Relaxed structures: Im-3m Li(110) on Fm-3m Co2FeSi(110)

11 cells of Li(110) on 4 of Co2FeSi(110), with [1-13] along [001]; the film is strained by −3.0% and −3.0% in the plane and +2.0% along its normal. The learned potential PET-MAD placed the film on the substrate, for up to three pairs of terminations. DFT then relaxed up to 6 Å on each side of the interface, with the rest of the substrate held and the rest of the film rigid, and the same atoms of each slab alone.

The interface (Co48Fe24Li55Si24), relaxed in r2SCAN+rVV10:
151
Lattice="0 5.5873 0 -15.8032 0 0 0 0 35.84" pbc="T T F"
Si -13.828 0 6.936
Si -9.877 0 6.936
Si -5.926 0 6.936
Si -1.975 0 6.936
Co -11.852 1.397 6.936
Co -7.902 1.397 6.936
Co -3.951 1.397 6.936
Co 0 1.397 6.936
Fe -13.828 2.794 6.936
Fe -9.877 2.794 6.936
Fe -5.926 2.794 6.936
Fe -1.975 2.794 6.936
Co -11.852 4.19 6.936
Co -7.902 4.19 6.936
Co -3.951 4.19 6.936
Co 0 4.19 6.936
Fe -11.852 0 8.911
Fe -7.902 0 8.911
Fe -3.951 0 8.911
Fe 0 0 8.911
Co -13.828 1.397 8.911
Co -9.877 1.397 8.911
Co -5.926 1.397 8.911
Co -1.975 1.397 8.911
Si -11.852 2.794 8.911
Si -7.902 2.794 8.911
Si -3.951 2.794 8.911
Si 0 2.794 8.911
Co -13.828 4.19 8.911
Co -9.877 4.19 8.911
Co -5.926 4.19 8.911
Co -1.975 4.19 8.911
Si -13.828 0 10.887
Si -9.877 0 10.887
Si -5.926 0 10.887
Si -1.975 0 10.887
Co -11.852 1.397 10.887
Co -7.902 1.397 10.887
Co -3.951 1.397 10.887
Co 0 1.397 10.887
Fe -13.828 2.794 10.887
Fe -9.877 2.794 10.887
Fe -5.926 2.794 10.887
Fe -1.975 2.794 10.887
Co -11.852 4.19 10.887
Co -7.902 4.19 10.887
Co -3.951 4.19 10.887
Co 0 4.19 10.887
Co -9.876 1.39 12.849
Co -5.928 1.387 12.848
Co -1.974 1.389 12.847
Co -13.825 4.2 12.849
Co -9.878 4.198 12.849
Co -5.925 4.2 12.848
Co -1.977 4.201 12.846
Fe -11.852 0.001 12.858
Fe -3.951 0.003 12.852
Co -13.828 1.389 12.85
Si -11.853 2.791 12.857
Si -7.901 2.795 12.856
Si -3.951 2.794 12.852
Si 0.001 2.795 12.856
Fe -7.902 5.586 12.855
Fe 0.001 5.584 12.857
Co -11.852 1.39 14.809
Co -7.899 1.388 14.803
Co -3.953 1.391 14.798
Co -0.001 1.388 14.802
Fe -13.828 2.802 14.834
Fe -9.877 2.793 14.837
Fe -5.926 2.79 14.828
Fe -1.975 2.8 14.823
Co -11.859 4.195 14.805
Co -7.9 4.199 14.804
Co -3.946 4.201 14.798
Co 0 4.196 14.814
Si -13.828 0.002 14.873
Si -9.877 0.005 14.861
Si -5.925 5.585 14.873
Si -1.976 5.585 14.866
Co -13.801 1.431 16.737
Co -2.011 1.421 16.718
Co -9.874 4.199 16.733
Co -5.922 4.151 16.749
Co -1.95 4.168 16.747
Fe -3.96 0.003 16.827
Fe -0.004 0.021 16.831
Co -9.882 1.401 16.751
Co -5.91 1.415 16.756
Si 0 2.741 16.774
Si -11.829 2.796 16.784
Si -7.922 2.787 16.756
Si -3.951 2.821 16.752
Co -13.854 4.181 16.753
Fe -11.855 5.567 16.829
Fe -7.877 5.582 16.843
Li -9.556 2.919 18.904
Li -9.302 0.028 19.026
Li -11.705 1.274 19.036
Li -4.031 1.619 19.015
Li -6.607 2.694 18.968
Li -12.615 3.984 19.049
Li -6.102 5.417 18.98
Li -14.357 0.919 19.089
Li -1.316 1.223 19.07
Li -15.794 3.959 19.064
Li -3.127 4.311 19.063
Li -5.037 3.548 21.544
Li -10.867 4.604 21.52
Li -6.573 1.086 21.619
Li -9.43 1.595 21.628
Li -15.112 2.482 21.631
Li -2.166 2.957 21.608
Li -7.939 4.113 21.564
Li -0.831 5.532 21.638
Li -3.714 0.496 21.651
Li -12.279 2.054 21.698
Li -13.761 5.084 21.65
Li -11.581 0.502 24.11
Li -14.454 1.01 24.11
Li -1.524 1.518 24.11
Li -4.397 2.026 24.11
Li -7.271 2.534 24.11
Li -10.144 3.042 24.11
Li -13.017 3.55 24.11
Li -0.087 4.058 24.11
Li -2.961 4.566 24.11
Li -5.834 5.074 24.11
Li -8.707 5.582 24.11
Li -3.679 0.506 26.556
Li -6.552 1.014 26.556
Li -9.425 1.522 26.556
Li -12.299 2.03 26.556
Li -15.172 2.538 26.556
Li -2.242 3.046 26.556
Li -5.115 3.554 26.556
Li -7.988 4.062 26.556
Li -10.862 4.569 26.556
Li -13.735 5.077 26.556
Li -0.805 5.585 26.556
Li -8.705 0.001 28.949
Li -11.579 0.509 28.949
Li -14.452 1.017 28.949
Li -1.522 1.525 28.949
Li -4.395 2.033 28.949
Li -7.269 2.541 28.949
Li -10.142 3.049 28.949
Li -13.015 3.556 28.949
Li -0.085 4.064 28.949
Li -2.959 4.572 28.949
Li -5.832 5.08 28.949

The strained slab of Im-3m Li(110) alone (Li55), relaxed in r2SCAN+rVV10:
55
Lattice="0 5.5873 0 -15.8032 0 0 0 0 23.04" pbc="T T F"
Li -8.709 0.009 6.683
Li -11.582 0.517 6.683
Li -14.455 1.025 6.683
Li -1.525 1.533 6.683
Li -4.399 2.041 6.683
Li -7.272 2.549 6.683
Li -10.145 3.057 6.683
Li -13.018 3.565 6.683
Li -0.089 4.073 6.683
Li -2.962 4.58 6.683
Li -5.835 5.088 6.683
Li -0.807 0.007 9.075
Li -3.68 0.515 9.075
Li -6.554 1.023 9.075
Li -9.427 1.531 9.075
Li -12.3 2.039 9.075
Li -15.174 2.547 9.075
Li -2.244 3.055 9.075
Li -5.117 3.563 9.075
Li -7.99 4.071 9.075
Li -10.864 4.579 9.075
Li -13.737 5.087 9.075
Li -8.71 0.002 11.517
Li -11.583 0.51 11.517
Li -14.457 1.018 11.517
Li -1.527 1.526 11.517
Li -4.4 2.034 11.517
Li -7.273 2.542 11.517
Li -10.147 3.05 11.517
Li -13.02 3.558 11.517
Li -0.09 4.066 11.517
Li -2.963 4.574 11.517
Li -5.837 5.082 11.517
Li -0.808 0.006 13.964
Li -3.681 0.514 13.964
Li -6.554 1.022 13.964
Li -9.428 1.53 13.964
Li -12.301 2.038 13.964
Li -15.174 2.546 13.964
Li -2.244 3.053 13.964
Li -5.118 3.561 13.964
Li -7.991 4.069 13.964
Li -10.864 4.577 13.964
Li -13.738 5.085 13.964
Li -8.708 0.009 16.357
Li -11.581 0.516 16.357
Li -14.454 1.024 16.357
Li -1.524 1.532 16.357
Li -4.398 2.04 16.357
Li -7.271 2.548 16.357
Li -10.144 3.056 16.357
Li -13.018 3.564 16.357
Li -0.088 4.072 16.357
Li -2.961 4.58 16.357
Li -5.834 5.088 16.357
